Relaxed surfaces of YBa2Si2Cu2 (R-3m)

Miller indices refer to the conventional cell with roughly a = 4.2 Å, c = 38.1 Å. A slab's termination, or an adsorbate's site, needn't be the most stable one. Unless it was free, the lattice is the bulk crystal's, which may come from another functional.

A (0001) slab (2 Ba, 2 Cu, 2 Si and 1 Y atoms), relaxed in r2SCAN+rVV10:
7
Lattice="4.2489 0 0 -2.1244 3.6796 0 0 0 23.7929" pbc="T T F"
Ba 0 0 7.929
Si 2.124 1.227 10.114
Cu 0 2.453 10.235
Y 0 0 11.896
Cu 2.124 1.227 13.558
Si 0 2.453 13.679
Ba 0 0 15.864
